Relaxed structures: Ba2AuO2Cl

In Ba2AuO2Cl, one Cl atom in 7 was replaced by Se, Br or I. All runs used one cell of 42 atoms, in which the atoms and the lattice relaxed.

Ba2AuO2Cl (R-3m), relaxed in r2SCAN+D3(BJ)-ATM:
{"group": "R-3m", "cell": {"a": 4.303, "c": 28.855}, "sites": [["Au", "3a", 0, 0, 0], ["Ba", "6c", 0, 0, 0.2431], ["Cl", "3b", 0, 0, 0.5], ["O", "6c", 0, 0, 0.0693]]}

Se substituting for Cl in Ba2AuO2Cl (R-3m), 1 in 7, spin-polarized, relaxed in r2SCAN:
{"group": "R-3", "cell": {"a": 11.437, "c": 29.102}, "sites": [["Au", "3a", 0, 0, 0], ["Au", "18f", 0.0479, 0.2401, 0.668], ["Ba", "6c", 0, 0, 0.2431], ["Ba", "18f", 0.0465, 0.2339, 0.4246], ["Ba", "18f", 0.0478, 0.2377, 0.9094], ["Cl", "18f", 0.0449, 0.2336, 0.1668], ["O", "6c", 0, 0, 0.0686], ["O", "18f", 0.0473, 0.2387, 0.7364], ["O", "18f", 0.0479, 0.241, 0.5997], ["Se", "3b", 0, 0, 0.5]]}

Se substituting for Cl in Ba2AuO2Cl (R-3m), 1 in 7, spin-polarized, relaxed in PBEsol:
{"group": "R-3", "cell": {"a": 11.314, "c": 28.76}, "sites": [["Au", "3a", 0, 0, 0], ["Au", "18f", 0.0482, 0.2402, 0.6681], ["Ba", "6c", 0, 0, 0.2426], ["Ba", "18f", 0.0467, 0.234, 0.4249], ["Ba", "18f", 0.0475, 0.2377, 0.9089], ["Cl", "18f", 0.0452, 0.234, 0.1667], ["O", "6c", 0, 0, 0.069], ["O", "18f", 0.0477, 0.2388, 0.737], ["O", "18f", 0.048, 0.2408, 0.5994], ["Se", "3b", 0, 0, 0.5]]}

Se substituting for Cl in Ba2AuO2Cl (R-3m), 1 in 7, spin-polarized, relaxed in r2SCAN+D3(BJ)-ATM:
{"group": "R-3", "cell": {"a": 11.396, "c": 28.983}, "sites": [["Au", "3a", 0, 0, 0], ["Au", "18f", 0.048, 0.2402, 0.6681], ["Ba", "6c", 0, 0, 0.2429], ["Ba", "18f", 0.0466, 0.2341, 0.4247], ["Ba", "18f", 0.0476, 0.2377, 0.9091], ["Cl", "18f", 0.0451, 0.2339, 0.1668], ["O", "6c", 0, 0, 0.0688], ["O", "18f", 0.0474, 0.2388, 0.7367], ["O", "18f", 0.048, 0.241, 0.5996], ["Se", "3b", 0, 0, 0.5]]}

Br substituting for Cl in Ba2AuO2Cl (R-3m), 1 in 7, relaxed in r2SCAN:
{"group": "R-3", "cell": {"a": 11.432, "c": 29.132}, "sites": [["Au", "3b", 0, 0, 0.5], ["Au", "18f", 0.0496, 0.8114, 0.167], ["Ba", "6c", 0, 0, 0.2575], ["Ba", "18f", 0.046, 0.8088, 0.4097], ["Ba", "18f", 0.0487, 0.8082, 0.9216], ["Br", "3a", 0, 0, 0], ["Cl", "18f", 0.0478, 0.8087, 0.6666], ["O", "6c", 0, 0, 0.4312], ["O", "18f", 0.0483, 0.8102, 0.0983], ["O", "18f", 0.0505, 0.8125, 0.2357]]}

Br substituting for Cl in Ba2AuO2Cl (R-3m), 1 in 7, relaxed in PBEsol:
{"group": "R-3", "cell": {"a": 11.313, "c": 28.786}, "sites": [["Au", "3a", 0, 0, 0], ["Au", "18f", 0.0496, 0.2381, 0.667], ["Ba", "6c", 0, 0, 0.2421], ["Ba", "18f", 0.046, 0.2372, 0.9093], ["Ba", "18f", 0.0487, 0.2405, 0.4221], ["Br", "3b", 0, 0, 0.5], ["Cl", "18f", 0.0479, 0.2393, 0.1666], ["O", "6c", 0, 0, 0.0692], ["O", "18f", 0.0483, 0.2381, 0.5979], ["O", "18f", 0.0506, 0.238, 0.7361]]}

Br substituting for Cl in Ba2AuO2Cl (R-3m), 1 in 7, relaxed in r2SCAN+D3(BJ)-ATM:
{"group": "R-3", "cell": {"a": 11.393, "c": 28.997}, "sites": [["Au", "3b", 0, 0, 0.5], ["Au", "18f", 0.0497, 0.8115, 0.167], ["Ba", "6c", 0, 0, 0.2577], ["Ba", "18f", 0.046, 0.8087, 0.4095], ["Ba", "18f", 0.0487, 0.8081, 0.9218], ["Br", "3a", 0, 0, 0], ["Cl", "18f", 0.0478, 0.8085, 0.6666], ["O", "6c", 0, 0, 0.431], ["O", "18f", 0.0484, 0.8103, 0.098], ["O", "18f", 0.0507, 0.8126, 0.2359]]}

I substituting for Cl in Ba2AuO2Cl (R-3m), 1 in 7, relaxed in r2SCAN:
{"group": "R-3", "cell": {"a": 11.443, "c": 29.386}, "sites": [["Au", "3a", 0, 0, 0], ["Au", "18f", 0.0526, 0.2383, 0.6674], ["Ba", "6c", 0, 0, 0.2413], ["Ba", "18f", 0.0436, 0.2359, 0.9092], ["Ba", "18f", 0.0505, 0.2443, 0.4189], ["Cl", "18f", 0.0475, 0.2399, 0.1664], ["I", "3b", 0, 0, 0.5], ["O", "6c", 0, 0, 0.0683], ["O", "18f", 0.0496, 0.2383, 0.5994], ["O", "18f", 0.055, 0.238, 0.7356]]}

I substituting for Cl in Ba2AuO2Cl (R-3m), 1 in 7, relaxed in PBEsol:
{"group": "R-3", "cell": {"a": 11.32, "c": 29.025}, "sites": [["Au", "3a", 0, 0, 0], ["Au", "18f", 0.0527, 0.2382, 0.6674], ["Ba", "6c", 0, 0, 0.2408], ["Ba", "18f", 0.0435, 0.2359, 0.9088], ["Ba", "18f", 0.0505, 0.2443, 0.4193], ["Cl", "18f", 0.0478, 0.2405, 0.1664], ["I", "3b", 0, 0, 0.5], ["O", "6c", 0, 0, 0.0687], ["O", "18f", 0.0496, 0.2382, 0.5989], ["O", "18f", 0.0552, 0.2379, 0.736]]}

I substituting for Cl in Ba2AuO2Cl (R-3m), 1 in 7, relaxed in r2SCAN+D3(BJ)-ATM:
{"group": "R-3", "cell": {"a": 11.4, "c": 29.253}, "sites": [["Au", "3a", 0, 0, 0], ["Au", "18f", 0.0529, 0.2382, 0.6675], ["Ba", "6c", 0, 0, 0.2409], ["Ba", "18f", 0.0434, 0.2358, 0.909], ["Ba", "18f", 0.0507, 0.2446, 0.419], ["Cl", "18f", 0.0476, 0.2404, 0.1664], ["I", "3b", 0, 0, 0.5], ["O", "6c", 0, 0, 0.0685], ["O", "18f", 0.0497, 0.2382, 0.5992], ["O", "18f", 0.0553, 0.2379, 0.7358]]}
